Relaxed point defects in Li2Mg3Ge2Se8 (P21/m)

Each is one defect in a periodic cell, named by the atoms that it adds and removes. Nearby atoms may have rearranged, and its site needn't be the most stable one. Unless it was free, the lattice is the bulk crystal's, which may come from another functional.

Se in place of one Mg atom (Ge8Li8Mg11Se33, charge +1, atomic moments summing to 0.7 μB), relaxed in r2SCAN:
60
Lattice="-0.0181 7.8509 -6.3641 -0.0181 -7.8509 -6.3641 -13.6592 0 -0.1108" pbc="T T T"
Li -0.043 -0.002 -12.725
Se -11.297 0.147 -11.194
Se -7.848 1.928 -11.172
Se -4.637 0.115 -11.133
Se -1.012 1.97 -11.137
Ge -12.532 1.96 -10.232
Mg -3.209 1.998 -9.671
Se -6.856 -0.003 -9.605
Mg -6.811 3.939 -9.574
Mg -10.502 -2.004 -9.54
Ge -1.177 -1.965 -8.978
Se -12.698 -1.973 -8.073
Se -9.073 -0.121 -8.077
Se -5.452 2.133 -8.107
Se -9.126 4.001 -8.135
Se -9.103 -3.805 -8.014
Se -2.422 -3.745 -7.969
Se -5.86 -1.933 -8.039
Se -2.413 -0.151 -8.017
Se -2.422 4.089 -8.012
Se -5.898 5.906 -7.975
Se -12.501 -5.904 -7.934
Se -12.476 1.957 -7.902
Li -1.287 -5.887 -7.347
Li -1.275 1.964 -7.343
Ge -8.003 -1.98 -6.98
Ge -8.077 5.834 -7.044
Mg -10.142 -5.959 -6.536
Li -13.675 -3.927 -6.478
Li -13.669 -0.002 -6.487
Mg -10.024 2.047 -6.483
Li -0.017 3.924 -6.368
Mg -3.668 5.799 -6.363
Mg -3.55 -1.897 -6.31
Ge -5.687 -5.876 -5.867
Ge -5.615 2.011 -5.803
Li -12.406 -1.967 -5.498
Li -12.417 5.883 -5.504
Se -11.271 -4.11 -4.878
Se -1.192 -1.95 -4.913
Se -11.236 0.157 -4.893
Se -7.795 1.939 -4.871
Se -1.216 5.89 -4.944
Se -4.589 -4.051 -4.832
Se -4.555 0.139 -4.778
Se -0.999 1.956 -4.764
Se -11.271 3.758 -4.834
Se -8.069 -1.979 -4.662
Se -4.566 3.844 -4.711
Se -8.24 5.712 -4.74
Ge -12.512 1.937 -3.901
Mg -3.218 1.96 -3.285
Mg -6.881 3.907 -3.273
Mg -10.456 -1.967 -3.197
Mg -6.837 -0.003 -3.241
Ge -1.162 -1.941 -2.581
Se -5.605 1.973 -1.821
Se -12.675 -1.96 -1.718
Se -9.119 -0.145 -1.704
Se -2.438 -0.161 -1.589

Se in place of one Mg atom (Ge8Li8Mg11Se33, charge -1, atomic moments summing to 0.7 μB), loosely relaxed in r2SCAN:
60
Lattice="-0.0181 7.8509 -6.3641 -0.0181 -7.8509 -6.3641 -13.6592 0 -0.1108" pbc="T T T"
Li -13.607 -0.024 -12.727
Se -11.215 0.105 -11.268
Se -4.654 0.06 -11.143
Se -0.914 1.945 -11.105
Se -8.1 -2.042 -11.045
Ge -12.424 1.943 -10.305
Mg -6.983 0.032 -9.834
Mg -6.721 -3.895 -9.58
Mg -10.456 -2.031 -9.58
Ge -1.124 -2.076 -8.942
Li -1.494 1.961 -8.716
Se -6.836 2.339 -8.235
Se -9.035 -3.797 -8.09
Se -12.637 -2.017 -8.09
Se -9.227 -0.165 -8.084
Se -5.869 -1.795 -8.011
Se -2.373 -0.322 -7.962
Se -12.519 1.953 -7.97
Se -9.281 4.076 -8.026
Se -2.415 4.217 -7.976
Se -5.875 5.79 -8.006
Se -12.398 -5.905 -7.881
Se -2.323 -3.861 -7.907
Se -4.635 1.794 -7.838
Li -1.133 -5.899 -7.254
Ge -8.012 -1.925 -7.042
Ge -8.018 5.835 -7.019
Mg -10.015 -5.909 -6.588
Li -0.297 0.151 -6.483
Mg -10.029 1.931 -6.49
Li -0.338 3.752 -6.494
Li -13.602 -3.932 -6.346
Mg -3.609 -2.04 -6.33
Mg -3.626 5.94 -6.311
Ge -5.538 -5.91 -5.863
Li -12.385 -1.843 -5.578
Ge -5.334 1.851 -5.57
Li -12.381 5.723 -5.581
Se -7.805 -5.847 -5.114
Se -11.198 -4.063 -4.903
Se -1.143 -1.927 -4.897
Se -1.151 5.83 -4.905
Se -4.481 -4.059 -4.837
Se -11.178 0.176 -4.82
Se -7.601 1.931 -4.84
Se -11.164 3.705 -4.812
Se -8.115 -1.826 -4.703
Se -0.924 1.95 -4.708
Se -4.394 3.822 -4.655
Se -4.389 -0.047 -4.557
Ge -12.46 1.944 -3.845
Mg -6.761 -3.747 -3.705
Mg -10.464 -1.943 -3.216
Mg -3.08 1.928 -3.164
Mg -6.736 0.004 -3.145
Ge -1.126 -1.898 -2.564
Se -5.48 1.974 -1.833
Se -12.632 -1.941 -1.721
Se -9.059 -0.17 -1.718
Se -2.302 -0.095 -1.504

Se in place of one Mg atom (Ge8Li8Mg11Se33, charge -3, atomic moments summing to 0.7 μB), loosely relaxed in r2SCAN:
60
Lattice="-0.0181 7.8509 -6.3641 -0.0181 -7.8509 -6.3641 -13.6592 0 -0.1108" pbc="T T T"
Se -11.333 0.131 -11.195
Se -4.568 0.06 -11.193
Se -1.117 1.89 -11.181
Se -7.987 -1.829 -10.777
Ge -12.645 1.927 -10.259
Mg -3.339 1.935 -9.7
Mg -6.819 -3.94 -9.521
Mg -6.861 0.101 -9.478
Mg -10.399 -1.984 -9.441
Ge -1.201 -1.979 -8.954
Se -9.514 3.699 -8.984
Se -5.606 2.021 -8.336
Se -12.718 5.812 -8.054
Se -9.091 -3.82 -7.955
Se -2.423 -3.786 -7.987
Se -12.728 -1.962 -8.04
Se -5.839 -1.959 -7.952
Se -2.462 -0.188 -7.995
Se -12.581 1.91 -7.963
Se -2.464 4.059 -7.999
Se -5.875 5.849 -7.998
Se -12.527 -5.975 -7.907
Se -9.139 -0.111 -7.947
Li -1.314 -5.936 -7.366
Li -1.323 1.944 -7.366
Ge -8.012 -1.904 -6.983
Se -8.763 3.741 -6.786
Ge -7.892 5.886 -6.741
Li -13.673 -3.957 -6.566
Mg -10.06 -5.957 -6.51
Li -13.633 -0.005 -6.474
Li -13.523 3.836 -6.454
Li -13.675 7.779 -6.516
Mg -3.71 -1.95 -6.324
Mg -3.709 5.814 -6.345
Ge -5.608 -5.944 -5.883
Ge -5.907 1.931 -5.793
Li -12.517 -1.986 -5.37
Li -12.481 5.863 -5.289
Se -7.779 -5.953 -4.985
Se -11.444 -4.168 -5.042
Se -4.57 -4.055 -4.853
Se -1.259 -2.017 -4.919
Se -11.333 0.1 -4.852
Se -1.242 5.836 -4.924
Se -4.566 0.048 -4.763
Se -1.027 1.91 -4.791
Se -4.614 3.832 -4.771
Se -8.05 -1.918 -4.66
Se -11.365 3.783 -4.72
Se -7.935 1.891 -4.374
Ge -12.522 1.916 -3.887
Mg -6.918 -3.979 -3.352
Mg -3.278 1.947 -3.412
Mg -10.447 -1.781 -3.195
Mg -6.756 -0.046 -3.176
Ge -1.181 -2.005 -2.584
Se -5.488 1.936 -1.825
Se -9.064 -0.256 -1.561
Se -2.417 -0.204 -1.626

Se in place of one Ge atom (Ge7Li8Mg12Se33, charge +2), loosely relaxed in r2SCAN:
60
Lattice="-0.0181 7.8509 -6.3641 -0.0181 -7.8509 -6.3641 -13.6592 0 -0.1108" pbc="T T T"
Se -4.557 0.131 -11.182
Se -11.067 0.177 -11.133
Se -8.187 -1.89 -10.993
Se -12.516 1.967 -10.254
Mg -6.843 -3.913 -9.589
Mg -6.849 0.003 -9.582
Mg -3.337 1.963 -9.606
Mg -6.851 3.92 -9.581
Mg -10.469 -2.101 -9.434
Ge -1.205 -1.934 -8.98
Se -5.651 1.962 -8.199
Se -12.716 -1.895 -8.084
Se -12.718 5.819 -8.079
Se -9.084 -3.833 -8.019
Se -2.436 -3.754 -8.024
Se -5.884 -1.962 -7.983
Se -9.133 -0.156 -8.006
Se -2.44 -0.151 -7.979
Se -9.132 4.084 -8.003
Se -2.44 4.075 -7.979
Se -5.884 5.887 -7.987
Se -12.425 -5.887 -7.883
Se -12.486 1.962 -7.901
Li -1.224 -5.892 -7.671
Li -1.307 1.962 -7.313
Ge -8.016 -1.968 -6.967
Ge -8.013 5.893 -6.963
Li -0.119 -3.881 -6.604
Mg -9.899 -5.885 -6.514
Mg -3.673 -1.968 -6.356
Mg -9.887 1.962 -6.436
Mg -3.677 5.893 -6.358
Li -0.153 -0.072 -6.27
Li -0.158 3.997 -6.274
Ge -5.628 -5.888 -5.88
Ge -5.684 1.962 -5.87
Li -12.38 -2.035 -5.485
Li -12.388 5.954 -5.478
Se -1.197 -2.039 -4.941
Se -11.293 0.171 -4.887
Se -11.293 3.755 -4.888
Se -1.202 5.967 -4.941
Se -7.757 -5.89 -4.845
Se -1.003 -5.884 -4.797
Se -11.033 -4.096 -4.759
Se -4.54 -4.056 -4.818
Se -4.611 0.107 -4.827
Se -7.804 1.961 -4.814
Se -4.609 3.816 -4.828
Se -0.993 1.963 -4.725
Se -8.18 -2.043 -4.631
Ge -12.489 1.964 -3.868
Mg -3.329 1.962 -3.35
Mg -6.828 -0.013 -3.224
Mg -10.456 -1.819 -3.063
Ge -1.186 -1.993 -2.616
Se -5.585 1.963 -1.847
Se -2.418 -0.174 -1.66
Se -9.066 -0.092 -1.648
Li -0.093 -0.052 -0.23

Li in place of one Se atom (Ge8Li9Mg12Se31, charge +1), relaxed in r2SCAN:
60
Lattice="-0.0181 7.8509 -6.3641 -0.0181 -7.8509 -6.3641 -13.6592 0 -0.1108" pbc="T T T"
Li -13.469 0.093 -12.716
Se -11.309 0.128 -11.225
Se -4.649 0.083 -11.207
Se -0.96 1.938 -11.051
Se -8.098 -2.032 -11
Ge -12.41 1.961 -9.99
Mg -3.317 1.909 -9.787
Mg -10.455 -1.925 -9.597
Mg -6.878 -0.032 -9.627
Mg -6.787 -3.927 -9.547
Ge -1.206 -1.907 -8.969
Li -0.883 1.996 -8.344
Se -5.61 1.921 -8.223
Se -9.117 -3.812 -8.061
Se -12.71 -1.688 -8.14
Se -2.414 4.037 -8.055
Se -2.387 -3.754 -8.007
Se -5.865 -1.97 -7.997
Se -9.1 -0.123 -8.016
Se -2.407 -0.09 -7.981
Se -9.15 3.925 -8.012
Se -5.942 5.782 -8.004
Se -12.453 -5.804 -7.923
Li -11.784 3.668 -7.664
Li -1.291 -5.919 -7.246
Ge -8.017 -2.003 -6.994
Ge -8.081 5.837 -6.968
Mg -10.078 -5.911 -6.47
Mg -3.646 -1.992 -6.374
Mg -3.775 5.962 -6.447
Li -13.63 -3.992 -6.34
Li -0.437 -0.096 -6.276
Mg -9.654 1.803 -6.236
Ge -5.7 -5.914 -5.886
Ge -5.549 1.906 -5.892
Li -12.401 -1.934 -5.6
Li -1.862 3.784 -5.615
Li -12.586 5.665 -5.555
Se -11.228 3.665 -4.967
Se -7.842 -5.932 -4.88
Se -11.271 -4.072 -4.887
Se -1.223 -2.093 -4.94
Se -11.238 0.15 -4.903
Se -4.455 3.767 -4.855
Se -1.308 6.047 -4.936
Se -4.605 -4.081 -4.845
Se -4.507 0.066 -4.812
Se -8.039 -1.982 -4.654
Se -0.952 1.758 -4.712
Se -7.63 1.945 -4.749
Ge -12.467 1.928 -3.883
Mg -6.86 -3.993 -3.295
Mg -10.384 -1.97 -3.317
Mg -3.208 1.872 -3.261
Mg -6.78 -0.075 -3.209
Ge -1.155 -1.996 -2.614
Se -5.56 1.915 -1.852
Se -12.632 -1.896 -1.783
Se -9.116 -0.188 -1.683
Se -2.389 -0.2 -1.63

Li in place of one Se atom (Ge8Li9Mg12Se31, charge +3), loosely relaxed in r2SCAN:
60
Lattice="-0.0181 7.8509 -6.3641 -0.0181 -7.8509 -6.3641 -13.6592 0 -0.1108" pbc="T T T"
Se -11.177 0.108 -11.355
Se -4.507 0.057 -11.204
Se -7.721 1.912 -11.231
Se -8.039 -2.03 -11.024
Ge -12.499 1.94 -10.957
Mg -6.787 -0.062 -9.658
Mg -3.196 1.916 -9.68
Mg -6.748 -3.934 -9.562
Mg -10.339 -2.128 -9.541
Ge -1.026 -1.807 -9.006
Se -12.628 5.502 -8.26
Se -5.567 1.909 -8.219
Se -2.262 -3.732 -8.138
Se -12.566 -1.611 -8.13
Se -9.054 -0.142 -8.068
Se -2.401 -0.133 -8.059
Se -9.059 3.982 -8.078
Se -12.315 -5.801 -8.003
Se -9.006 -3.84 -8.039
Se -5.811 -1.982 -8.019
Se -2.406 4.028 -8.038
Se -5.833 5.814 -8.034
Li -1.117 -5.896 -7.498
Ge -7.951 -1.971 -6.995
Ge -7.965 5.809 -6.992
Li -13.598 -3.751 -6.817
Li -0.255 3.795 -6.561
Mg -9.765 -5.917 -6.536
Mg -3.622 -2.07 -6.463
Mg -3.687 5.918 -6.483
Li -0.308 0.079 -6.437
Li -2.835 1.784 -6.417
Mg -9.672 1.925 -6.397
Ge -5.564 -5.958 -5.881
Ge -5.677 1.889 -5.901
Li -12.352 5.775 -5.638
Li -12.402 -1.905 -5.498
Se -11.126 -4.106 -4.972
Se -1.203 -1.976 -5.039
Se -11.168 3.73 -4.979
Se -1.103 6.099 -4.992
Se -1.02 -5.734 -4.918
Se -4.467 -4.114 -4.864
Se -4.5 0.047 -4.928
Se -11.165 0.163 -4.938
Se -4.491 3.721 -4.877
Se -8.013 -1.995 -4.663
Se -7.708 1.925 -4.749
Se -0.91 1.916 -4.746
Li -2.072 4.012 -4.297
Ge -12.334 1.957 -3.958
Mg -6.761 -3.968 -3.301
Mg -10.306 -1.887 -3.188
Mg -6.759 -0.078 -3.21
Mg -3.283 1.601 -3.209
Ge -1.127 -2.086 -2.721
Se -5.514 1.91 -1.858
Se -9.015 -0.171 -1.663
Se -2.205 -0.234 -1.632
Li -13.269 -0.143 -0.713

Li in place of one Se atom (Ge8Li9Mg12Se31, charge -1), loosely relaxed in r2SCAN:
60
Lattice="-0.0181 7.8509 -6.3641 -0.0181 -7.8509 -6.3641 -13.6592 0 -0.1108" pbc="T T T"
Li -0.052 -0.107 -12.627
Se -11.423 0 -11.489
Se -4.703 0.139 -11.179
Se -1.064 1.81 -11.165
Se -8.152 -1.858 -10.887
Ge -12.389 1.697 -10.061
Mg -3.345 1.941 -9.849
Mg -7.024 0.147 -9.538
Mg -6.839 3.967 -9.482
Mg -6.912 -3.764 -9.394
Mg -10.407 -1.413 -9.418
Ge -1.211 -2.012 -8.962
Se -9.724 0.958 -8.583
Li -0.87 1.878 -8.573
Se -5.623 2.004 -8.162
Se -12.718 -1.943 -8.117
Se -12.673 5.453 -8.097
Se -2.432 -3.811 -7.992
Se -9.237 -3.489 -8.006
Se -5.962 -1.786 -7.953
Se -2.391 -0.157 -8.037
Li -11.34 3.133 -8.037
Se -2.402 3.892 -8.005
Se -5.83 5.972 -7.87
Se -8.995 4.184 -7.803
Li -1.313 -5.982 -7.314
Ge -7.997 6.109 -6.866
Ge -8.198 -1.501 -6.816
Mg -10.041 -5.728 -6.55
Mg -3.792 -1.951 -6.445
Li -13.566 -4.175 -6.321
Li -0.488 -0.223 -6.29
Mg -3.67 5.901 -6.315
Mg -9.687 1.324 -6.138
Li -0.66 3.737 -6.146
Ge -5.713 -5.829 -5.874
Ge -5.625 2.009 -5.823
Li -12.448 -2.117 -5.521
Li -12.411 5.572 -5.496
Se -11.268 3.354 -5.176
Se -7.833 -5.793 -4.868
Se -1.267 -2.225 -4.95
Se -1.246 5.824 -4.932
Se -11.276 -4.202 -4.808
Se -4.606 -4.004 -4.813
Se -11.308 -0.137 -4.765
Se -4.519 0.153 -4.817
Se -1.008 1.712 -4.779
Se -4.585 3.866 -4.765
Se -7.715 2.019 -4.7
Se -7.954 -2.012 -4.443
Ge -12.511 1.781 -3.935
Mg -3.24 2 -3.334
Mg -6.785 -0.017 -3.188
Mg -10.239 -1.986 -3.132
Ge -1.156 -2.156 -2.62
Se -5.563 2.039 -1.841
Se -2.342 -0.315 -1.656
Se -9.051 0.044 -1.634
Se -12.476 1.833 -1.605

Li in place of one Se atom (Ge8Li9Mg12Se31, charge -3), loosely relaxed in r2SCAN:
60
Lattice="-0.0181 7.8509 -6.3641 -0.0181 -7.8509 -6.3641 -13.6592 0 -0.1108" pbc="T T T"
Se -11.385 0.013 -11.506
Se -4.706 0.094 -11.184
Se -8.122 -1.955 -10.997
Se -1.058 1.653 -10.811
Mg -10.475 -1.774 -9.728
Mg -6.987 0.054 -9.65
Mg -3.297 1.899 -9.69
Ge -11.791 1.488 -9.606
Mg -6.851 3.879 -9.553
Mg -6.925 -3.857 -9.462
Ge -1.361 -1.907 -9.004
Se -9.572 0.634 -8.62
Li -0.631 1.437 -8.358
Se -12.851 -1.388 -8.346
Se -5.674 1.948 -8.188
Se -2.621 -3.727 -8.129
Se -9.343 -3.622 -8.062
Li -11.627 3.949 -8.072
Se -6.042 -1.875 -8.045
Se -2.584 -0.157 -7.957
Se -2.176 3.933 -7.871
Se -9.042 4.06 -7.925
Se -5.868 5.903 -7.898
Se -12.725 -5.219 -7.577
Ge -8.07 5.977 -6.976
Ge -8.347 -1.519 -6.877
Li -1.492 -5.433 -6.753
Li -11.547 -2.932 -6.807
Li -13.595 -7.522 -6.481
Mg -10.303 -5.778 -6.507
Mg -3.898 -1.977 -6.5
Mg -9.97 1.659 -6.27
Mg -3.665 5.849 -6.348
Ge -5.713 -5.888 -5.884
Li -13.561 -0.481 -5.924
Ge -5.702 1.963 -5.842
Li -12.612 5.795 -5.78
Li -0.594 3.586 -5.702
Se -11.091 -0.506 -5.433
Se -11.573 3.585 -5.352
Li -13.498 -4.195 -5.144
Se -1.371 5.827 -4.969
Se -7.858 -5.85 -4.947
Se -1.403 -2.249 -4.909
Se -4.568 -4.083 -4.83
Se -4.61 0.104 -4.83
Se -7.829 1.95 -4.771
Se -4.625 3.788 -4.797
Se -0.935 1.5 -4.609
Se -11.124 -4.198 -4.464
Se -7.802 -2.073 -4.534
Ge -12.35 1.688 -3.625
Mg -10.176 -1.843 -3.49
Mg -3.151 1.87 -3.333
Mg -6.819 -0.053 -3.22
Ge -1.218 -1.989 -2.597
Se -12.649 -1.604 -1.927
Se -5.584 1.982 -1.863
Se -9.113 -0.016 -1.695
Se -2.447 -0.19 -1.59

Li in place of one Se atom (Ge8Li9Mg12Se31, charge +2, atomic moments summing to 0.6 μB), relaxed in r2SCAN:
60
Lattice="-0.0181 7.8509 -6.3641 -0.0181 -7.8509 -6.3641 -13.6592 0 -0.1108" pbc="T T T"
Se -11.2 0.112 -11.343
Se -4.501 0.078 -11.235
Se -8 -2.025 -11.052
Ge -12.474 1.941 -10.394
Mg -3.041 1.953 -9.838
Mg -6.764 -0.035 -9.678
Mg -6.784 -3.931 -9.576
Mg -10.335 -1.937 -9.629
Ge -1.022 -1.827 -8.993
Se -5.5 1.925 -8.243
Se -12.621 5.665 -8.209
Se -9.07 -3.791 -8.081
Se -2.258 -3.731 -8.117
Se -5.816 -1.983 -8.051
Se -12.569 -1.639 -8.128
Se -9.015 -0.092 -8.076
Se -2.407 -0.129 -8.097
Se -9.026 3.947 -8.084
Se -2.353 4.021 -8.07
Se -12.316 -5.818 -8.008
Li -1.103 -5.887 -7.567
Ge -7.961 -1.969 -7.027
Ge -7.973 5.821 -7.023
Li -0.173 3.782 -6.58
Mg -9.884 -5.909 -6.527
Li -13.546 -3.912 -6.539
Mg -3.624 -2.055 -6.489
Li -0.336 0.033 -6.451
Li -2.849 1.883 -6.521
Mg -3.682 5.888 -6.494
Mg -9.714 1.929 -6.393
Ge -5.576 -5.943 -5.905
Ge -5.68 1.884 -5.931
Li -12.345 5.8 -5.625
Li -12.398 -1.887 -5.527
Se -0.906 -5.925 -4.996
Se -11.205 -4.075 -4.98
Se -1.198 -2.027 -5.026
Se -11.16 0.163 -4.954
Se -11.206 3.72 -5.015
Se -1.11 6.01 -4.988
Se -7.718 -5.932 -4.906
Se -4.484 -4.097 -4.886
Se -4.526 0.031 -4.947
Se -4.481 3.706 -4.896
Se -7.714 1.937 -4.776
Se -7.994 -1.982 -4.692
Se -0.923 1.857 -4.744
Li -2.056 3.95 -4.256
Ge -12.333 1.941 -3.951
Mg -6.753 -3.97 -3.326
Mg -10.317 -2.053 -3.265
Mg -6.797 -0.069 -3.224
Mg -3.304 1.562 -3.24
Ge -1.095 -2.041 -2.7
Se -5.536 1.919 -1.887
Se -5.813 -2.024 -1.693
Se -9.065 -0.203 -1.704
Se -2.247 -0.228 -1.636
Li -13.344 0.023 -0.321

Li in place of one Se atom (Ge8Li9Mg12Se31, charge -2, atomic moments summing to 0.7 μB), relaxed in r2SCAN:
60
Lattice="-0.0181 7.8509 -6.3641 -0.0181 -7.8509 -6.3641 -13.6592 0 -0.1108" pbc="T T T"
Se -11.382 0.011 -11.476
Se -4.714 0.079 -11.171
Se -8.107 -1.975 -10.98
Se -1.099 1.712 -10.884
Mg -10.47 -1.846 -9.761
Mg -3.319 1.902 -9.716
Mg -6.979 0.038 -9.623
Ge -11.728 1.518 -9.604
Mg -6.852 3.881 -9.559
Mg -6.894 -3.882 -9.465
Ge -1.323 -1.914 -8.977
Se -9.62 0.608 -8.562
Li -0.611 1.461 -8.483
Se -12.787 -1.464 -8.308
Se -5.671 1.94 -8.178
Se -9.296 -3.661 -8.051
Se -2.569 -3.728 -8.091
Se -6.018 -1.902 -8.005
Li -11.646 3.888 -8.045
Se -2.52 -0.141 -7.948
Se -9.061 4.039 -7.919
Se -2.258 3.985 -7.907
Se -5.874 5.873 -7.894
Se -12.603 -5.536 -7.698
Li -11.65 -3.319 -7.06
Ge -8.066 5.955 -6.957
Li -1.384 -5.504 -6.869
Ge -8.272 -1.574 -6.899
Mg -10.152 -5.878 -6.488
Mg -3.838 -1.97 -6.455
Li -13.653 -7.63 -6.421
Mg -9.849 1.824 -6.284
Mg -3.673 5.876 -6.343
Li -13.615 -0.418 -6.019
Ge -5.706 -5.897 -5.873
Ge -5.672 1.957 -5.833
Li -0.733 3.688 -5.833
Li -12.623 5.808 -5.721
Se -11.508 3.677 -5.255
Se -11.221 -0.068 -5.13
Se -7.85 -5.872 -4.918
Li -13.571 -4.098 -4.914
Se -1.406 -2.158 -4.894
Se -1.357 5.887 -4.948
Se -4.6 -4.072 -4.82
Se -4.593 0.098 -4.813
Se -4.601 3.79 -4.792
Se -1.018 1.595 -4.729
Se -7.787 1.939 -4.741
Se -11.132 -4.165 -4.579
Se -7.892 -2.074 -4.527
Ge -12.471 1.804 -3.827
Mg -10.265 -1.828 -3.475
Mg -3.186 1.908 -3.31
Mg -6.81 -0.083 -3.215
Ge -1.247 -1.947 -2.582
Se -12.664 -1.708 -1.888
Se -5.584 1.962 -1.847
Se -9.104 -0.057 -1.687
Se -2.421 -0.128 -1.568

Li in place of one Mg atom (Ge8Li9Mg11Se32, charge -1), relaxed in r2SCAN:
60
Lattice="-0.0181 7.8509 -6.3641 -0.0181 -7.8509 -6.3641 -13.6592 0 -0.1108" pbc="T T T"
Li -0.055 0.013 -12.674
Se -4.604 0.103 -11.203
Se -11.267 0.154 -11.208
Se -1.004 1.965 -11.096
Se -8.105 -1.962 -10.994
Ge -12.531 1.964 -10.26
Li -3.302 1.982 -9.749
Mg -6.812 0.015 -9.613
Mg -10.446 -1.959 -9.511
Ge -1.184 -1.984 -8.952
Se -5.588 1.965 -8.208
Se -12.689 -1.98 -8.07
Se -9.105 -3.8 -8.021
Se -2.421 -3.81 -8.011
Se -5.878 -1.963 -7.997
Se -2.44 -0.231 -7.992
Se -9.103 -0.123 -8.02
Se -9.105 4.047 -8.019
Se -2.441 4.155 -7.989
Se -5.877 5.888 -7.998
Se -12.488 -5.889 -7.913
Se -12.483 1.962 -7.922
Li -1.328 1.962 -7.547
Li -1.274 -5.887 -7.317
Ge -8.008 -1.961 -6.968
Ge -8.007 5.886 -6.968
Mg -10.014 -5.888 -6.471
Mg -10.041 1.961 -6.477
Mg -3.652 -1.996 -6.365
Li -0.078 0 -6.414
Li -0.071 3.922 -6.413
Mg -3.654 5.924 -6.365
Li -0.027 -3.938 -6.318
Ge -5.635 -5.888 -5.866
Ge -5.699 1.965 -5.893
Li -12.415 -1.947 -5.492
Li -12.413 5.875 -5.498
Se -7.797 -5.888 -4.864
Se -1.201 -1.947 -4.925
Se -1.2 5.869 -4.926
Se -11.248 -4.079 -4.844
Se -4.593 -4.022 -4.84
Se -4.597 0.126 -4.834
Se -11.263 0.165 -4.837
Se -7.832 1.961 -4.845
Se -0.999 1.961 -4.816
Se -11.263 3.761 -4.837
Se -4.592 3.802 -4.833
Se -8.087 -1.962 -4.63
Ge -12.533 1.963 -3.884
Mg -3.242 1.962 -3.344
Mg -6.805 -3.939 -3.248
Mg -6.825 0.002 -3.242
Mg -6.825 3.922 -3.244
Mg -10.429 -1.966 -3.147
Ge -1.169 -1.942 -2.588
Se -5.587 1.962 -1.853
Se -12.673 -1.944 -1.708
Se -9.089 -0.126 -1.655
Se -2.403 -0.116 -1.644

Li in place of one Ge atom (Ge7Li9Mg12Se32, charge -3), relaxed in r2SCAN:
60
Lattice="-0.0181 7.8509 -6.3641 -0.0181 -7.8509 -6.3641 -13.6592 0 -0.1108" pbc="T T T"
Li -13.573 0.077 -12.434
Se -11.262 -0.05 -11.304
Se -4.7 0.095 -11.201
Se -7.896 1.962 -11.189
Se -1.095 1.962 -11.073
Se -8.058 -1.991 -10.971
Li -12.272 1.963 -10.238
Mg -3.32 1.963 -9.855
Mg -6.863 -3.93 -9.59
Mg -10.513 -1.822 -9.574
Mg -6.923 -0.009 -9.575
Mg -6.923 3.935 -9.575
Ge -1.195 -1.964 -8.988
Li -0.829 1.962 -8.637
Se -5.625 1.963 -8.228
Se -12.744 -2.041 -8.088
Se -9.083 -3.806 -8.028
Se -2.499 -3.739 -8.021
Se -5.869 -1.951 -7.975
Se -9.126 -0.135 -7.958
Se -2.376 -0.108 -8.027
Se -2.376 4.031 -8.027
Se -9.126 4.06 -7.958
Se -5.87 5.877 -7.975
Se -12.571 -5.888 -7.782
Se -12.344 1.963 -7.807
Li -1.392 -5.891 -7.138
Ge -8.024 5.916 -6.95
Ge -8.022 -1.99 -6.95
Li -0.113 0.273 -6.47
Li -0.115 3.652 -6.472
Mg -3.601 -1.925 -6.384
Mg -10.231 1.962 -6.423
Mg -3.601 5.85 -6.384
Mg -10.23 -5.887 -6.336
Li -13.555 -4.006 -6.072
Ge -5.752 -5.888 -5.864
Ge -5.685 1.962 -5.885
Li -12.349 -1.799 -5.609
Li -12.348 5.723 -5.608
Se -1.209 -1.913 -4.963
Se -1.209 5.836 -4.962
Se -11.243 -3.875 -4.938
Se -7.81 1.963 -4.86
Se -4.681 -4.02 -4.836
Se -4.567 0.143 -4.827
Se -4.568 3.782 -4.827
Se -11.207 0.183 -4.661
Se -0.971 1.962 -4.659
Se -11.206 3.742 -4.66
Se -8.04 -1.934 -4.606
Ge -12.517 1.963 -3.742
Mg -3.188 1.963 -3.304
Mg -10.495 -2.101 -3.209
Mg -6.844 0.004 -3.227
Ge -1.177 -1.964 -2.625
Se -5.597 1.962 -1.844
Se -12.728 -1.883 -1.723
Se -2.482 -0.188 -1.659
Se -9.065 -0.118 -1.665

Li in place of one Ge atom (Ge7Li9Mg12Se32, charge -2, atomic moments summing to 0.6 μB), loosely relaxed in r2SCAN:
60
Lattice="-0.0181 7.8509 -6.3641 -0.0181 -7.8509 -6.3641 -13.6592 0 -0.1108" pbc="T T T"
Li -13.618 0.128 -12.284
Se -11.241 -0.035 -11.37
Se -4.689 0.09 -11.208
Se -8.045 -1.991 -10.992
Se -1.119 1.962 -11.014
Li -12.249 1.962 -10.287
Mg -3.367 1.962 -9.823
Mg -6.837 -3.924 -9.596
Mg -10.448 -1.816 -9.646
Mg -6.916 -0.004 -9.592
Mg -6.916 3.93 -9.591
Ge -1.193 -1.882 -8.986
Li -0.868 1.962 -8.603
Se -12.711 -1.5 -8.169
Se -5.648 1.962 -8.218
Se -12.711 5.426 -8.168
Se -9.082 -3.8 -8.071
Se -2.399 -3.708 -7.994
Se -5.869 -1.949 -7.989
Se -9.122 -0.121 -7.964
Se -2.444 -0.079 -8.018
Se -9.123 4.048 -7.964
Se -2.444 4.003 -8.018
Se -5.869 5.874 -7.99
Se -12.569 -5.888 -7.781
Se -12.305 1.963 -7.807
Li -1.38 -5.888 -7.097
Ge -8.025 -1.997 -6.972
Ge -8.024 5.922 -6.971
Mg -10.189 -5.888 -6.396
Mg -3.625 -1.936 -6.385
Mg -3.626 5.861 -6.386
Li -0.33 0.236 -6.327
Mg -10.104 1.963 -6.346
Li -0.33 3.689 -6.327
Ge -5.739 -5.889 -5.863
Li -13.6 -4.054 -5.919
Ge -5.656 1.962 -5.876
Li -12.321 -1.821 -5.705
Li -12.322 5.746 -5.704
Se -11.223 -3.891 -5.006
Se -1.205 -1.941 -4.961
Se -1.205 5.865 -4.961
Se -7.872 -5.888 -4.842
Se -4.671 -4.016 -4.844
Se -4.55 0.133 -4.818
Se -7.786 1.962 -4.845
Se -4.55 3.791 -4.818
Se -11.253 0.177 -4.675
Se -11.253 3.749 -4.675
Se -8.026 -1.935 -4.628
Se -1.006 1.962 -4.627
Ge -12.535 1.963 -3.734
Mg -10.43 -2.11 -3.282
Mg -3.21 1.962 -3.261
Mg -6.819 -0.002 -3.231
Ge -1.175 -2.045 -2.622
Se -5.567 1.963 -1.84
Se -9.063 -0.127 -1.706
Se -2.38 -0.218 -1.63
